Relaxed surfaces of BePd2Li2 (I4/mmm)

Miller indices refer to the conventional cell with roughly a = 2.9 Å, c = 16.3 Å. A slab's termination, or an adsorbate's site, needn't be the most stable one. Unless it was free, the lattice is the bulk crystal's, which may come from another functional.

A (001) slab (2 Be, 4 Li and 4 Pd atoms), relaxed in r2SCAN:
10
Lattice="2.8266 0 0 0 2.8266 0 0 0 28.7713" pbc="T T F"
Li 0 0 7.158
Pd 1.413 1.413 8.799
Be 0 0 10.184
Pd 1.413 1.413 11.564
Li 0 0 13.237
Li 1.413 1.413 15.534
Pd 0 0 17.207
Be 1.413 1.413 18.587
Pd 0 0 19.973
Li 1.413 1.413 21.613
